Relaxed structures from a DFT study of an O vacancy holding one H in amorphous InGaZnO4 of low density (4.75 g/cm³)

They can include metastable forms and reference structures, such as a clean host or a free molecule. Learned potentials proposed many of the starting structures, and made any amorphous part.

A periodic cell (Ga24HIn24O95Zn24, charge +1), relaxed in r2SCAN:
168
Lattice="13.7357 0 0 0 13.7357 0 0 0 13.7357" pbc="T T T"
O 13.09 3.236 0.147
Ga 13.105 11.63 0.136
O 4.654 5.012 0.202
O 9.152 9.684 0.171
Ga 9.858 1.848 0.346
Ga 9.293 5.064 0.298
Zn 2.664 9.434 0.344
O 9.083 12.627 0.272
O 6.562 7.43 0.495
Ga 6.286 5.641 0.694
O 1.794 5.512 0.803
Zn 5.067 8.438 0.82
O 6.41 12.043 0.786
O 11.958 12.864 0.848
In 1.401 3.431 1.034
O 10.201 3.56 0.976
O 0.993 11.454 0.956
Zn 8.262 8.17 1.053
O 0.956 8.752 1.328
Zn 2.009 13.139 1.399
In 4.148 1.803 1.498
Ga 12.075 3.938 1.549
O 9.13 6.47 1.465
In 8.265 11.097 1.482
O 0.636 0.871 1.603
In 0.174 6.495 1.631
O 3.969 13.432 1.589
O 11.748 5.745 1.744
O 4.015 9.575 1.858
O 9.871 0.966 2.033
Ga 10.785 13.117 2.232
O 0.12 4.298 2.447
O 6.376 5.289 2.522
O 7.711 9.394 2.532
O 2.659 2.81 2.605
Zn 5.456 12.314 2.555
Zn 8.088 0.758 2.725
Ga 10.335 6.206 2.831
In 0.898 10.393 2.828
O 8.152 2.711 2.898
O 9.745 11.776 2.909
O 11.716 2.895 3.086
O 5.253 2.586 3.27
Ga 6.708 3.688 3.348
Zn 0.15 0.084 3.359
O 12.658 10.146 3.423
O 1.51 12.459 3.419
O 6.679 13.584 3.382
Ga 9.903 2.955 3.462
O 13.643 7.039 3.548
Zn 3.69 3.883 3.681
Ga 4.008 9.621 3.673
O 12.005 13.13 3.657
O 10.435 7.698 3.857
Zn 12.311 8.361 3.9
O 9.726 4.803 3.962
O 4.642 11.33 3.992
In 5.861 6.532 4.132
Zn 8.616 8.767 4.051
In 13.521 3.29 4.16
Zn 5.593 0.962 4.444
O 2.242 9.882 4.368
In 11.114 11.13 4.377
O 4.58 8.097 4.505
O 4.187 5.339 4.633
O 7.766 7.064 4.682
O 9.963 1.688 4.843
Zn 11.645 0.732 4.949
O 13.634 1.383 4.936
In 2.998 12.262 4.899
O 3.856 0.401 5.135
O 6.891 4.451 5.104
Ga 8.516 5.439 5.253
Ga 13.716 6.514 5.316
Zn 3.309 6.873 5.415
O 9.715 9.753 5.413
O 13.592 4.682 5.63
O 1.525 7.343 5.832
O 12.451 7.74 5.858
O 5.852 1.834 6.234
In 10.465 7.872 6.177
Zn 1.74 9.688 6.309
O 11.584 11.57 6.299
Ga 4.093 1.279 6.732
Ga 6.719 3.351 6.732
O 9.489 6.131 6.652
O 2.418 11.482 6.7
In 9.887 2.039 6.845
Zn 0.002 1.027 6.869
O 8.536 3.601 6.89
O 11.62 0.711 6.954
O 3.163 2.827 7.111
O 3.614 6.461 7.346
Zn 10.19 10.557 7.253
Zn 13.276 4.066 7.473
O 11.297 3.488 7.706
Ga 11.969 12.723 7.686
O 0.046 13.046 7.761
In 3.934 4.568 7.877
In 1.692 7.028 7.929
O 1.268 9.052 8.022
O 3.253 0.389 8.097
O 10.13 8.815 8.052
O 5.965 4.166 8.202
In 9.779 4.867 8.229
O 13.701 5.796 8.16
O 0.097 2.349 8.306
In 1.962 12.474 8.481
O 10.555 11.882 8.638
O 9.642 1.382 8.785
In 2.219 2.065 9.036
O 6.546 1.154 9.243
In 11.75 1.99 9.232
O 2.458 4.194 9.331
O 11.011 6.036 9.619
Ga 8.188 0.833 9.665
O 8.583 4.348 9.846
Ga 12.922 6.137 9.773
In 10.882 8.2 9.788
O 11.877 0.009 9.948
Ga 6.719 4.515 9.976
O 1.906 7.123 10.026
O 1.671 11.122 10.031
O 12.918 7.98 10.093
In 1.035 9.088 10.104
O 1.616 0.265 10.167
H 6.203 5.94 10.3
Ga 10.412 12.599 10.293
Ga 1.857 5.385 10.61
Zn 5.356 1.218 10.704
Zn 13.573 0.014 10.771
O 11.528 3.242 10.809
O 3.543 1.986 10.908
O 8.808 13.357 10.891
Zn 10.134 4.517 10.997
O 0.056 5.081 11.017
O 6.073 3.259 11.217
O 10.567 8.42 11.783
O 10.751 11.515 11.758
O 0.356 1.708 11.926
Zn 13.09 3.485 11.893
Ga 2.204 1.193 11.975
O 2.974 5.083 11.978
In 1.817 11.618 12.03
O 5.75 13.455 11.965
O 0.957 9.604 12.178
In 4.248 3.473 12.396
O 13.62 12.68 12.443
O 10.27 5.497 12.582
Zn 11.415 6.935 12.759
Ga 10.522 9.959 12.768
Zn 7.016 2.921 12.947
O 2.606 13.393 12.901
In 7.568 13.359 12.854
O 11.162 1.126 13.024
O 3.497 10.819 12.978
Zn 10.667 13.003 12.994
O 8.303 1.568 13.204
In 4.565 12.51 13.416
O 2.66 2.398 13.492
Ga 3.191 6.101 13.512
O 13.093 7.156 13.485
O 3.57 7.828 13.465
Ga 13.676 8.859 13.485
O 7.581 4.631 13.609
In 13.137 0.984 13.691
O 5.4 2.191 13.696
O 12.212 10.037 13.667

A periodic cell (Ga24HIn24O95Zn24, charge +1), relaxed in HSE06:
168
Lattice="13.7357 0 0 0 13.7357 0 0 0 13.7357" pbc="T T T"
O 9.164 9.684 0.131
Ga 13.126 11.629 0.143
O 13.107 3.235 0.154
O 4.657 5.024 0.192
O 9.076 12.607 0.237
Ga 9.296 5.062 0.283
Ga 9.853 1.841 0.35
Zn 2.667 9.429 0.385
O 6.568 7.421 0.471
Ga 6.29 5.638 0.686
O 1.79 5.527 0.813
Zn 5.068 8.438 0.764
O 6.415 12.033 0.802
O 11.963 12.849 0.845
O 10.213 3.56 0.936
In 1.414 3.453 1.029
Zn 8.269 8.168 1.017
O 0.99 11.445 0.999
O 0.947 8.762 1.337
O 9.151 6.472 1.444
In 8.277 11.084 1.446
Zn 2.014 13.123 1.429
In 4.15 1.805 1.476
Ga 12.071 3.932 1.538
O 0.626 0.833 1.61
In 0.168 6.498 1.632
O 3.975 13.443 1.577
O 11.758 5.734 1.753
O 4.027 9.525 1.877
O 9.857 0.939 2.019
Ga 10.787 13.107 2.221
O 0.122 4.271 2.449
O 6.379 5.302 2.521
O 7.738 9.396 2.499
O 2.685 2.82 2.567
Zn 5.476 12.329 2.571
Zn 8.093 0.775 2.761
Ga 10.339 6.215 2.817
O 8.165 2.731 2.904
In 0.886 10.393 2.858
O 9.752 11.757 2.882
O 11.686 2.913 3.081
O 5.273 2.591 3.256
Zn 0.143 0.07 3.377
Ga 6.716 3.705 3.35
O 6.684 13.597 3.42
Ga 9.893 2.991 3.502
O 13.63 7.019 3.545
O 12.66 10.136 3.46
O 1.513 12.453 3.456
Zn 3.715 3.882 3.656
Ga 3.997 9.618 3.684
O 11.986 13.125 3.656
O 10.425 7.694 3.855
Zn 12.305 8.345 3.913
O 9.714 4.833 3.964
Zn 8.604 8.777 4.042
O 4.619 11.333 3.986
In 5.844 6.559 4.106
In 13.48 3.289 4.156
O 2.232 9.87 4.379
In 11.097 11.12 4.361
Zn 5.588 0.983 4.465
O 4.582 8.109 4.532
O 4.2 5.355 4.59
O 7.731 7.085 4.676
Zn 11.623 0.729 4.943
O 13.608 1.394 4.93
O 9.957 1.714 4.862
In 3.013 12.283 4.911
O 6.913 4.448 5.109
O 3.857 0.414 5.164
Ga 8.498 5.483 5.236
Ga 13.702 6.489 5.311
Zn 3.32 6.853 5.432
O 9.708 9.744 5.408
O 13.529 4.664 5.622
O 1.52 7.265 5.837
O 12.43 7.704 5.858
In 10.456 7.875 6.177
O 5.849 1.853 6.255
Zn 1.765 9.734 6.332
O 11.542 11.574 6.275
O 9.467 6.142 6.647
Ga 6.723 3.366 6.742
O 2.437 11.521 6.71
Ga 4.099 1.288 6.76
O 11.607 0.7 6.946
Zn 13.714 1.027 6.874
In 9.883 2.036 6.863
O 8.532 3.579 6.928
O 3.178 2.836 7.15
Zn 10.162 10.563 7.251
O 3.611 6.435 7.363
Zn 13.257 4.061 7.475
O 11.273 3.479 7.731
Ga 11.968 12.71 7.651
O 0.039 13.028 7.742
In 3.94 4.565 7.934
In 1.697 7.022 7.923
O 10.136 8.816 8.047
O 1.299 9.041 8.017
O 3.25 0.397 8.114
O 5.966 4.179 8.21
In 9.764 4.876 8.215
O 13.728 5.775 8.169
O 0.082 2.345 8.309
In 1.958 12.493 8.491
O 10.58 11.883 8.635
O 9.627 1.352 8.78
In 2.21 2.065 9.043
O 6.525 1.091 9.248
In 11.73 1.991 9.248
O 2.465 4.18 9.366
Ga 8.171 0.78 9.636
O 11.027 6.044 9.589
O 8.588 4.399 9.844
Ga 12.937 6.144 9.762
In 10.9 8.197 9.767
O 11.87 0.035 9.978
Ga 6.725 4.537 9.982
O 1.902 7.12 10.016
O 12.93 7.99 10.049
O 1.703 11.119 10.025
In 1.052 9.087 10.094
O 1.596 0.281 10.15
H 6.188 5.965 10.291
Ga 10.425 12.602 10.284
Ga 1.853 5.39 10.618
Zn 5.337 1.188 10.706
Zn 13.569 0.007 10.801
O 11.528 3.244 10.812
O 3.54 1.979 10.916
O 8.802 13.326 10.867
Zn 10.154 4.546 10.984
O 0.054 5.092 11.02
O 6.069 3.277 11.211
O 10.596 8.442 11.749
O 10.773 11.529 11.747
O 0.36 1.694 11.948
Zn 13.094 3.48 11.893
Ga 2.206 1.187 11.983
O 2.966 5.083 11.988
In 1.844 11.6 12.021
O 5.759 13.438 11.988
O 0.951 9.605 12.162
In 4.243 3.478 12.384
O 13.66 12.658 12.453
O 10.258 5.527 12.57
Ga 10.541 9.972 12.744
Zn 11.405 6.961 12.762
In 7.584 13.354 12.83
Zn 7.016 2.916 12.936
O 2.637 13.377 12.865
O 3.499 10.817 13.008
Zn 10.68 13.002 13
O 11.177 1.124 13.054
O 8.307 1.558 13.191
O 3.554 7.829 13.448
In 4.575 12.497 13.426
O 2.653 2.404 13.488
Ga 3.19 6.102 13.514
O 13.082 7.173 13.506
Ga 13.687 8.867 13.486
O 7.585 4.62 13.62
In 13.146 0.99 13.707
O 5.387 2.214 13.685
O 12.224 10.045 13.655
